Relaxed structures from a DFT study of interstitial C at the coincidence interface of Si-terminated NiSi2(111) with Ti-terminated TiN(111)

They can include metastable forms and reference structures, such as a clean host or a free molecule. Learned potentials proposed many of the starting structures, and made any amorphous part.

A periodic cell (CN36Ni35Si70Ti48), relaxed in r2SCAN with the first 45 atoms held:
190
Lattice="9.52 3.2978 0 -7.616 6.5957 0 0 0 25.4853" pbc="T T T"
N 3.16 1.16 19.832
N 0.298 1.735 19.925
N 5.089 3.35 19.925
N -3.524 4.99 19.925
N -2.553 2.259 19.969
N 7.909 2.808 19.999
N 2.236 3.923 19.963
N -0.642 4.45 19.999
N -6.387 5.575 19.963
N 4.115 6.116 19.999
N 1.256 6.656 20.042
N -1.602 7.174 19.963
Ti 4.713 1.685 20.968
Ti 1.928 2.243 20.968
Ti -4.779 6.147 20.968
Ti -0.06 0.109 21.111
Ti 3.859 4.474 21.111
Ti -1.936 5.493 21.111
Ti -0.968 2.774 21.222
Ti -3.791 3.374 21.222
Ti 6.621 3.927 21.222
Ti 0.981 4.978 21.207
Ti 2.846 7.258 21.207
Ti -0.061 7.733 21.207
Si 1.123 2.339 23.24
Si 5.199 2.334 23.24
Si -4.46 5.403 23.24
Si 2.999 5.609 23.225
Si -0.523 5.67 23.225
Si 1.291 8.69 23.225
Si -2.553 2.259 23.274
Ni 3.16 1.16 23.7
Ni -0.689 1.115 23.899
Ni -2.493 4.446 23.899
Ni 5.044 4.515 23.899
Ni 1.221 4.475 24.158
Ni 3.162 7.718 24.158
Ni -0.617 7.777 24.158
Si -0.659 3.339 24.746
Si 3.171 3.349 24.654
Si 6.956 3.378 24.746
Si -6.358 6.672 24.654
Si -2.567 6.651 24.654
Si 5.086 6.657 24.746
Si 1.256 6.656 24.872
Si 3.16 1.183 0.637
Si -0.652 1.178 0.747
Si -2.543 4.482 0.746
Si 5.059 4.49 0.747
Si 1.25 4.495 0.9
Si -0.64 7.787 0.898
Si 3.154 7.777 0.898
Ni 3.187 3.364 1.53
Ni -6.354 6.725 1.532
Ni -2.586 6.672 1.529
Ni -0.673 3.361 1.59
Ni 6.959 3.429 1.59
Ni 5.1 6.676 1.587
Ni 1.253 6.692 1.7
Si 1.269 2.301 2.327
Si 5.065 2.279 2.317
Si -4.467 5.596 2.32
Si -0.675 5.579 2.346
Si 3.182 5.574 2.34
Si 1.261 8.921 2.349
Si -2.549 2.297 2.404
Si -0.653 3.401 3.91
Si 3.178 3.405 3.864
Si 6.963 3.439 3.912
Si -6.353 6.736 3.868
Si -2.567 6.705 3.862
Si 5.088 6.712 3.907
Si 1.255 6.721 3.966
Ni 1.276 2.334 4.647
Ni 5.071 2.303 4.631
Ni -4.468 5.621 4.631
Ni -0.667 5.608 4.663
Ni 3.177 5.612 4.652
Ni 1.259 8.946 4.666
Ni -2.545 2.328 4.751
Si 3.167 1.221 5.447
Si 1.262 4.524 5.425
Si 5.056 4.496 5.432
Si -0.651 7.822 5.421
Si 3.166 7.829 5.42
Si -0.611 1.241 5.462
Si -2.573 4.551 5.459
Si 1.298 2.337 6.996
Si 5.043 2.329 6.976
Si 3.161 5.635 6.983
Si -4.449 5.672 6.98
Si -0.667 5.656 6.997
Si 1.277 8.965 6.999
Si -2.548 2.353 7.053
Ni 3.179 1.24 7.744
Ni 5.021 4.52 7.721
Ni 1.268 4.551 7.719
Ni -0.658 7.85 7.712
Ni 3.174 7.867 7.71
Ni -0.592 1.245 7.774
Ni -2.557 4.595 7.766
Si 6.958 3.463 8.438
Si 1.264 6.77 8.425
Si -0.637 3.466 8.492
Si 5.059 6.748 8.464
Si 3.137 3.357 8.681
Si -6.255 6.776 8.704
Si -2.592 6.816 8.724
Si 5 4.547 10.037
Si 1.268 4.56 10.032
Si -0.58 1.262 10.094
Si -2.548 4.615 10.086
Si -0.691 7.934 10.051
Si 3.202 7.91 10.052
Ni 1.243 6.878 10.633
Ni 6.975 3.564 10.664
Ni 5.049 6.703 10.705
Ni -0.685 3.519 10.755
Ni 3.07 3.525 11.053
Ni -6.324 6.675 11.097
Ni -2.378 6.802 11.148
Si -2.566 2.378 11.634
Si 3.11 5.732 11.634
Si 1.133 9.045 11.597
Si 0.958 2.364 11.686
Si 5.196 2.692 11.69
Si -4.234 5.373 11.681
Si -0.407 5.633 11.711
Si 3.19 1.254 11.774
C 1.334 6.337 12.466
Ti -0.933 2.841 13.724
Ti -3.887 3.378 13.7
Ti 6.672 3.849 13.673
Ti 0.016 0.058 13.829
Ti 3.807 4.401 13.798
Ti -1.953 5.559 13.793
Ti 2.784 7.168 13.823
Ti 0.037 7.698 13.754
Ti 4.754 1.664 13.882
Ti 1.93 2.257 13.912
Ti 0.912 5.003 13.901
Ti -4.808 6.137 13.9
N -1.282 1.165 14.899
N -2.257 3.889 14.905
N 5.394 4.994 14.888
N 1.556 0.626 15.036
N 6.357 2.248 14.953
N 3.512 2.802 15.023
N 0.609 3.331 15.02
N -5.103 4.445 14.973
N 2.539 5.544 15.004
N -0.343 6.09 15.015
N -3.193 6.623 15.017
N 1.555 8.301 14.988
Ti -2.558 2.248 16.126
Ti 3.164 1.155 16.222
Ti 0.281 1.705 16.199
Ti 7.906 2.804 16.172
Ti 5.091 3.364 16.175
Ti 2.219 3.903 16.233
Ti -0.669 4.431 16.206
Ti -3.506 4.974 16.182
Ti -6.37 5.544 16.214
Ti 4.123 6.102 16.189
Ti 1.257 6.654 16.244
Ti -1.591 7.196 16.206
N -0.042 0.045 17.467
N 4.769 1.714 17.455
N 1.875 2.262 17.462
N -0.985 2.798 17.467
N -3.813 3.343 17.46
N 6.657 3.914 17.458
N 3.809 4.474 17.463
N 0.937 5.006 17.485
N -1.906 5.537 17.465
N -4.777 6.082 17.457
N 2.838 7.197 17.481
N -0.012 7.749 17.478
Ti 1.555 0.603 18.691
Ti -1.287 1.156 18.742
Ti 6.362 2.259 18.738
Ti 3.485 2.824 18.69
Ti 0.605 3.379 18.744
Ti -2.234 3.902 18.743
Ti -5.106 4.429 18.738
Ti 5.38 5.008 18.739
Ti -3.174 6.639 18.689
Ti 2.521 5.565 18.78
Ti -0.322 6.104 18.777
Ti 1.566 8.295 18.775

A periodic cell (CN36Ni35Si70Ti48), relaxed in r2SCAN with the first 45 atoms held:
190
Lattice="9.52 3.2978 0 -7.616 6.5957 0 0 0 25.4853" pbc="T T T"
N 3.16 1.16 19.832
N 0.298 1.735 19.925
N 5.089 3.35 19.925
N -3.524 4.99 19.925
N -2.553 2.259 19.969
N 7.909 2.808 19.999
N 2.236 3.923 19.963
N -0.642 4.45 19.999
N -6.387 5.575 19.963
N 4.115 6.116 19.999
N 1.256 6.656 20.042
N -1.602 7.174 19.963
Ti 4.713 1.685 20.968
Ti 1.928 2.243 20.968
Ti -4.779 6.147 20.968
Ti -0.06 0.109 21.111
Ti 3.859 4.474 21.111
Ti -1.936 5.493 21.111
Ti -0.968 2.774 21.222
Ti -3.791 3.374 21.222
Ti 6.621 3.927 21.222
Ti 0.981 4.978 21.207
Ti 2.846 7.258 21.207
Ti -0.061 7.733 21.207
Si 1.123 2.339 23.24
Si 5.199 2.334 23.24
Si -4.46 5.403 23.24
Si 2.999 5.609 23.225
Si -0.523 5.67 23.225
Si 1.291 8.69 23.225
Si -2.553 2.259 23.274
Ni 3.16 1.16 23.7
Ni -0.689 1.115 23.899
Ni -2.493 4.446 23.899
Ni 5.044 4.515 23.899
Ni 1.221 4.475 24.158
Ni 3.162 7.718 24.158
Ni -0.617 7.777 24.158
Si -0.659 3.339 24.746
Si 3.171 3.349 24.654
Si 6.956 3.378 24.746
Si -6.358 6.672 24.654
Si -2.567 6.651 24.654
Si 5.086 6.657 24.746
Si 1.256 6.656 24.872
Si 3.175 1.157 0.642
Si -0.636 1.151 0.75
Si -2.529 4.456 0.75
Si 5.076 4.463 0.75
Si 1.273 4.46 0.902
Si 3.173 7.749 0.902
Si -0.622 7.75 0.904
Ni 3.215 3.328 1.541
Ni -2.571 6.636 1.544
Ni -6.335 6.694 1.543
Ni -0.656 3.331 1.593
Ni 6.98 3.392 1.591
Ni 5.117 6.644 1.591
Ni 1.28 6.65 1.701
Si 5.095 2.238 2.339
Si 1.291 2.269 2.336
Si -4.45 5.555 2.339
Si -2.53 2.256 2.404
Si -0.649 5.543 2.356
Si 3.206 5.533 2.357
Si 1.283 8.877 2.352
Si -0.622 3.342 3.918
Si 3.226 3.332 3.881
Si 7.004 3.369 3.915
Si -2.536 6.636 3.884
Si 5.115 6.645 3.917
Si -6.321 6.677 3.882
Si 1.3 6.644 3.97
Ni 5.131 2.226 4.662
Ni -2.516 2.255 4.747
Ni 1.31 2.28 4.659
Ni -4.447 5.546 4.665
Ni -0.622 5.546 4.673
Ni 3.22 5.526 4.678
Ni 1.299 8.864 4.665
Si -0.578 1.158 5.441
Si 3.21 1.156 5.446
Si 5.103 4.412 5.47
Si -2.526 4.475 5.456
Si 1.3 4.459 5.468
Si -0.59 7.741 5.475
Si 3.19 7.736 5.453
Si 5.13 2.218 7.016
Si 1.35 2.255 7.005
Si 3.217 5.508 7.018
Si -4.413 5.57 7.011
Si -0.596 5.562 7.015
Si 1.33 8.843 7.005
Si -2.491 2.249 7.051
Ni -0.541 1.131 7.725
Ni 3.236 1.156 7.727
Ni 5.104 4.403 7.777
Ni -2.492 4.505 7.756
Ni 1.321 4.455 7.787
Ni -0.557 7.726 7.795
Ni 3.195 7.724 7.758
Si 5.14 6.644 8.449
Si -0.591 3.333 8.465
Si 7.05 3.342 8.518
Si 1.324 6.621 8.623
Si -6.21 6.666 8.631
Si 3.193 3.257 8.711
Si -2.54 6.731 8.719
Si -0.534 1.132 10.031
Si 1.305 4.415 10.137
Si 5.085 4.419 10.093
Si -2.485 4.534 10.066
Si -0.553 7.725 10.146
Si 3.276 7.708 10.062
Ni -0.668 3.349 10.692
Ni 5.164 6.61 10.68
Ni 7.071 3.414 10.771
Ni -6.241 6.577 10.942
Ni 1.353 6.561 10.971
Ni 3.122 3.398 11.076
Ni -2.394 6.716 11.098
Si -2.518 2.322 11.612
Si 5.214 2.515 11.649
Si 0.979 2.235 11.655
Si -4.192 5.292 11.677
Si -0.575 5.442 11.668
Si 3.338 5.622 11.687
Si 1.625 8.607 11.704
Si 3.195 1.151 11.765
C 7.896 2.896 12.493
Ti -0.929 2.877 13.697
Ti 6.691 3.857 13.711
Ti 5.645 6.651 13.685
Ti -0.005 7.758 13.747
Ti -0.042 0.08 13.818
Ti 3.798 4.425 13.845
Ti 0.959 5.044 13.753
Ti -1.94 5.577 13.813
Ti 2.798 7.191 13.793
Ti 4.724 1.666 13.899
Ti 1.931 2.268 13.89
Ti -4.818 6.136 13.884
N -1.298 1.203 14.945
N -2.259 3.901 14.898
N 5.368 5.018 14.935
N 1.548 0.641 15.01
N 6.345 2.255 14.985
N 3.507 2.805 15.028
N 0.621 3.386 14.956
N -5.124 4.446 14.953
N 2.524 5.562 14.984
N -0.332 6.082 14.966
N -3.21 6.621 15.016
N 1.54 8.314 14.989
Ti -2.571 2.272 16.145
Ti 3.158 1.162 16.218
Ti 0.288 1.725 16.192
Ti 7.905 2.812 16.199
Ti 5.069 3.376 16.207
Ti 2.204 3.923 16.199
Ti -0.655 4.447 16.169
Ti -3.517 4.981 16.177
Ti -6.378 5.559 16.202
Ti 4.097 6.129 16.183
Ti 1.243 6.652 16.206
Ti -1.599 7.183 16.204
N -0.041 0.06 17.462
N 4.766 1.714 17.453
N 1.874 2.275 17.455
N -0.983 2.81 17.459
N -3.824 3.352 17.461
N 6.653 3.923 17.466
N 3.797 4.483 17.463
N 0.934 5.016 17.471
N -1.909 5.535 17.457
N -4.784 6.086 17.452
N 2.824 7.208 17.475
N -0.013 7.748 17.472
Ti 1.552 0.606 18.689
Ti -1.288 1.161 18.744
Ti 6.361 2.26 18.739
Ti 3.478 2.824 18.689
Ti 0.603 3.385 18.735
Ti -2.233 3.909 18.74
Ti -5.106 4.431 18.736
Ti 5.38 5.012 18.744
Ti -3.177 6.644 18.686
Ti 2.52 5.566 18.77
Ti -0.322 6.107 18.773
Ti 1.567 8.296 18.772

A slab (CN36Ni35Si70Ti48, net moment 4.9 μB), relaxed in r2SCAN with the first 45 atoms held:
190
Lattice="9.52 3.2978 0 -7.616 6.5957 0 0 0 36.29" pbc="T T F"
N 3.157 1.159 12.534
N 0.295 1.735 12.628
N 5.086 3.35 12.628
N -3.527 4.989 12.628
N -2.555 2.259 12.672
N 7.907 2.807 12.701
N 2.234 3.922 12.666
N -0.645 4.449 12.701
N -6.39 5.574 12.666
N 4.113 6.116 12.701
N 1.253 6.656 12.745
N -1.605 7.173 12.666
Ti 4.711 1.685 13.67
Ti 1.925 2.243 13.67
Ti -4.781 6.147 13.67
Ti -0.062 0.108 13.814
Ti 3.856 4.473 13.814
Ti -1.939 5.492 13.814
Ti -0.971 2.774 13.925
Ti -3.793 3.373 13.925
Ti 6.619 3.927 13.925
Ti 0.979 4.978 13.91
Ti 2.844 7.257 13.91
Ti -0.063 7.733 13.91
Si 1.121 2.339 15.942
Si 5.196 2.333 15.942
Si -4.462 5.402 15.942
Si 2.997 5.608 15.928
Si -0.526 5.669 15.928
Si 1.288 8.69 15.928
Si -2.555 2.259 15.977
Ni 3.157 1.159 16.403
Ni -0.691 1.114 16.601
Ni -2.496 4.445 16.601
Ni 5.042 4.515 16.601
Ni 1.219 4.474 16.86
Ni 3.159 7.717 16.86
Ni -0.619 7.776 16.86
Si -0.662 3.339 17.449
Si 3.169 3.348 17.356
Si 6.954 3.377 17.449
Si -6.36 6.671 17.356
Si -2.569 6.651 17.356
Si 5.083 6.656 17.449
Si 1.253 6.656 17.575
C 7.915 2.809 5.293
Ti 9.448 3.34 6.425
Ti 6.69 3.874 6.424
Ti -0.004 7.812 6.426
Ti 4.747 1.712 6.504
Ti 1.877 2.25 6.51
Ti -0.972 2.811 6.506
Ti -3.822 3.343 6.512
Ti 3.807 4.463 6.513
Ti 0.925 5.021 6.515
Ti -1.906 5.563 6.512
Ti -4.789 6.109 6.51
Ti 2.84 7.203 6.508
N 1.579 0.614 7.652
N -1.29 1.155 7.665
N 6.333 2.258 7.662
N 3.476 2.813 7.65
N 0.62 3.358 7.658
N -2.235 3.905 7.661
N -5.097 4.46 7.658
N 5.369 5.019 7.665
N 2.522 5.563 7.66
N -0.333 6.092 7.664
N -3.186 6.654 7.65
N 1.563 8.306 7.663
Ti 3.17 1.164 8.866
Ti 0.31 1.708 8.882
Ti -2.568 2.259 8.895
Ti 7.914 2.806 8.899
Ti 5.062 3.372 8.882
Ti 2.209 3.915 8.88
Ti -0.65 4.444 8.901
Ti -3.509 5.003 8.879
Ti -6.365 5.569 8.882
Ti 4.097 6.119 8.901
Ti 1.243 6.648 8.902
Ti -1.593 7.188 8.883
N 4.761 1.713 10.136
N 1.882 2.267 10.138
N -4.78 6.097 10.138
N -0.035 0.054 10.159
N -0.972 2.799 10.167
N -3.823 3.359 10.169
N 6.645 3.911 10.17
N 3.794 4.479 10.16
N 0.942 5.013 10.172
N -1.905 5.542 10.159
N 2.825 7.214 10.17
N -0.015 7.744 10.173
Ti 1.557 0.603 11.381
Ti -1.286 1.156 11.446
Ti 6.358 2.259 11.435
Ti 3.474 2.821 11.381
Ti 0.604 3.382 11.44
Ti -5.108 4.432 11.44
Ti -3.178 6.649 11.381
Ti -2.233 3.908 11.45
Ti 5.376 5.009 11.452
Ti 2.515 5.565 11.474
Ti -0.323 6.109 11.475
Ti 1.567 8.295 11.469
Si 3.157 1.159 18.836
Si -0.654 1.153 18.946
Si -2.547 4.459 18.946
Si 5.057 4.465 18.946
Si 1.252 4.466 19.095
Si -0.643 7.753 19.095
Si 3.15 7.751 19.095
Ni 3.187 3.333 19.738
Ni -2.591 6.642 19.739
Ni -6.357 6.695 19.739
Ni -0.674 3.335 19.786
Ni 6.956 3.389 19.787
Ni 5.092 6.649 19.787
Ni 1.253 6.656 19.906
Si 5.063 2.244 20.545
Si 1.264 2.269 20.545
Si -4.473 5.562 20.546
Si -2.556 2.259 20.596
Si -0.678 5.545 20.561
Si 3.18 5.539 20.561
Si 1.256 8.883 20.562
Si -0.661 3.346 22.116
Si 3.172 3.345 22.085
Si 6.959 3.374 22.117
Si -6.358 6.678 22.086
Si -2.575 6.651 22.086
Si 5.077 6.655 22.116
Si 1.253 6.657 22.182
Ni 5.067 2.248 22.885
Ni -2.556 2.261 22.932
Ni 1.258 2.273 22.885
Ni -0.676 5.549 22.891
Ni 3.176 5.542 22.891
Ni -4.474 5.558 22.885
Ni 1.255 8.881 22.892
Si -0.645 1.174 23.688
Si 3.154 1.161 23.671
Si 5.065 4.445 23.688
Si -2.573 4.46 23.689
Si 1.249 4.464 23.671
Si -0.65 7.755 23.671
Si 3.151 7.754 23.671
Si -2.558 2.261 25.246
Si 1.252 2.264 25.22
Si 5.059 2.257 25.22
Si -4.466 5.559 25.22
Si -0.663 5.556 25.226
Si 3.161 5.551 25.226
Si 1.252 8.865 25.226
Ni -0.647 1.166 26.017
Ni 3.154 1.161 26.001
Ni 5.059 4.45 26.016
Ni -2.566 4.462 26.017
Ni 1.248 4.462 26.001
Ni -0.651 7.757 26
Ni 3.152 7.753 26
Si -0.656 3.363 26.792
Si 3.151 3.357 26.79
Si 6.967 3.358 26.792
Si -6.364 6.655 26.79
Si -2.559 6.66 26.791
Si 1.249 6.657 26.788
Si 5.055 6.652 26.792
Si -0.648 1.159 28.379
Si 3.157 1.157 28.372
Si -2.558 4.456 28.38
Si 1.252 4.455 28.372
Si 5.061 4.452 28.379
Si -0.65 7.753 28.371
Si 3.157 7.752 28.371
Ni -0.652 3.358 29.075
Ni 3.154 3.355 29.073
Ni 6.967 3.355 29.074
Ni -6.361 6.652 29.073
Ni -2.555 6.656 29.074
Ni 1.252 6.654 29.072
Ni 5.059 6.652 29.075
Si -2.555 2.257 29.788
Si 1.253 2.256 29.789
Si 5.061 2.258 29.789
Si -4.458 5.554 29.788
Si -0.651 5.557 29.786
Si 3.155 5.554 29.785
Si 1.255 8.852 29.784

A slab (CN36Ni35Si70Ti48, net moment 5.5 μB), relaxed in r2SCAN with the first 45 atoms held:
190
Lattice="9.52 3.2978 0 -7.616 6.5957 0 0 0 36.29" pbc="T T F"
N 3.157 1.159 12.534
N 0.295 1.735 12.628
N 5.086 3.35 12.628
N -3.527 4.989 12.628
N -2.555 2.259 12.672
N 7.907 2.807 12.701
N 2.234 3.922 12.666
N -0.645 4.449 12.701
N -6.39 5.574 12.666
N 4.113 6.116 12.701
N 1.253 6.656 12.745
N -1.605 7.173 12.666
Ti 4.711 1.685 13.67
Ti 1.925 2.243 13.67
Ti -4.781 6.147 13.67
Ti -0.062 0.108 13.814
Ti 3.856 4.473 13.814
Ti -1.939 5.492 13.814
Ti -0.971 2.774 13.925
Ti -3.793 3.373 13.925
Ti 6.619 3.927 13.925
Ti 0.979 4.978 13.91
Ti 2.844 7.257 13.91
Ti -0.063 7.733 13.91
Si 1.121 2.339 15.942
Si 5.196 2.333 15.942
Si -4.462 5.402 15.942
Si 2.997 5.608 15.928
Si -0.526 5.669 15.928
Si 1.288 8.69 15.928
Si -2.555 2.259 15.977
Ni 3.157 1.159 16.403
Ni -0.691 1.114 16.601
Ni -2.496 4.445 16.601
Ni 5.042 4.515 16.601
Ni 1.219 4.474 16.86
Ni 3.159 7.717 16.86
Ni -0.619 7.776 16.86
Si -0.662 3.339 17.449
Si 3.169 3.348 17.356
Si 6.954 3.377 17.449
Si -6.36 6.671 17.356
Si -2.569 6.651 17.356
Si 5.083 6.656 17.449
Si 1.253 6.656 17.575
C 5.375 5.007 5.254
Ti 6.602 3.95 6.439
Ti 3.848 4.481 6.439
Ti 5.685 6.594 6.438
Ti -0.024 0.061 6.502
Ti 4.749 1.722 6.516
Ti 1.885 2.265 6.499
Ti -0.981 2.807 6.521
Ti 0.937 5.008 6.505
Ti -1.921 5.552 6.502
Ti -4.775 6.1 6.5
Ti 2.846 7.198 6.524
Ti -0.015 7.761 6.505
N 1.566 0.61 7.647
N -3.188 6.651 7.644
N -1.284 1.167 7.664
N 6.322 2.251 7.66
N 3.48 2.804 7.653
N 0.622 3.36 7.652
N -2.226 3.903 7.665
N -5.105 4.459 7.66
N 2.521 5.572 7.663
N -0.33 6.104 7.657
N 1.564 8.305 7.654
N 5.379 5.012 7.785
Ti 3.156 1.148 8.857
Ti 0.309 1.719 8.881
Ti -2.537 2.265 8.905
Ti 7.903 2.818 8.874
Ti 5.062 3.341 8.891
Ti 2.224 3.921 8.863
Ti -0.636 4.46 8.893
Ti -3.512 4.987 8.862
Ti -6.381 5.564 8.881
Ti 4.093 6.121 8.904
Ti 1.244 6.665 8.901
Ti -1.604 7.188 8.88
N 4.753 1.706 10.141
N 1.884 2.269 10.137
N -4.781 6.094 10.137
N -0.039 0.055 10.159
N -0.966 2.808 10.172
N -3.821 3.361 10.174
N 6.648 3.909 10.174
N 3.793 4.478 10.165
N 0.946 5.015 10.173
N -1.905 5.541 10.16
N 2.827 7.212 10.176
N -0.017 7.748 10.172
Ti 1.559 0.603 11.382
Ti 6.361 2.257 11.441
Ti 3.47 2.82 11.381
Ti 0.604 3.382 11.438
Ti -5.106 4.436 11.441
Ti 5.375 5.009 11.447
Ti -3.178 6.649 11.379
Ti -1.285 1.153 11.452
Ti -2.234 3.911 11.451
Ti 2.513 5.562 11.475
Ti -0.324 6.109 11.477
Ti 1.568 8.294 11.473
Si 3.158 1.159 18.836
Si -0.653 1.152 18.946
Si -2.546 4.458 18.946
Si 5.057 4.464 18.946
Si 1.252 4.466 19.095
Si -0.642 7.752 19.095
Si 3.151 7.751 19.095
Ni 3.187 3.333 19.738
Ni -2.591 6.642 19.739
Ni -6.356 6.694 19.739
Ni -0.673 3.334 19.787
Ni 6.956 3.389 19.788
Ni 5.093 6.648 19.787
Ni 1.253 6.656 19.906
Si 5.064 2.244 20.545
Si 1.264 2.268 20.545
Si -4.473 5.561 20.546
Si -2.555 2.259 20.596
Si -0.678 5.545 20.561
Si 3.18 5.538 20.561
Si 1.257 8.883 20.562
Si -0.66 3.346 22.116
Si 3.173 3.344 22.085
Si 6.96 3.374 22.117
Si -6.357 6.677 22.086
Si -2.574 6.65 22.086
Si 5.078 6.655 22.117
Si 1.254 6.657 22.182
Ni 5.068 2.247 22.885
Ni -2.555 2.26 22.933
Ni 1.259 2.272 22.885
Ni -0.675 5.548 22.891
Ni 3.177 5.541 22.891
Ni -4.473 5.557 22.885
Ni 1.257 8.88 22.891
Si -0.644 1.173 23.688
Si 3.155 1.16 23.671
Si 5.066 4.444 23.688
Si -2.572 4.459 23.689
Si 1.25 4.463 23.671
Si -0.649 7.754 23.671
Si 3.152 7.753 23.671
Si -2.557 2.26 25.246
Si 1.254 2.263 25.22
Si 5.061 2.256 25.22
Si -4.465 5.558 25.22
Si -0.662 5.554 25.226
Si 3.162 5.55 25.226
Si 1.253 8.864 25.226
Ni -0.646 1.165 26.016
Ni 3.155 1.16 26.001
Ni 5.06 4.449 26.017
Ni -2.565 4.461 26.017
Ni 1.249 4.46 26.001
Ni -0.65 7.756 26
Ni 3.154 7.752 26
Si -0.655 3.362 26.792
Si 3.152 3.356 26.79
Si 6.968 3.357 26.792
Si -6.362 6.654 26.79
Si -2.557 6.659 26.791
Si 1.251 6.655 26.788
Si 5.056 6.651 26.792
Si -0.647 1.157 28.379
Si 3.159 1.156 28.372
Si -2.556 4.455 28.38
Si 1.254 4.454 28.372
Si 5.063 4.45 28.379
Si -0.649 7.752 28.371
Si 3.158 7.75 28.371
Ni -0.65 3.357 29.075
Ni 3.156 3.353 29.073
Ni 6.969 3.354 29.074
Ni -6.36 6.651 29.073
Ni -2.554 6.655 29.074
Ni 1.254 6.652 29.072
Ni 5.06 6.651 29.075
Si -2.553 2.256 29.788
Si 1.254 2.255 29.789
Si 5.062 2.257 29.788
Si -4.457 5.553 29.788
Si -0.649 5.556 29.786
Si 3.157 5.552 29.785
Si 1.257 8.85 29.784
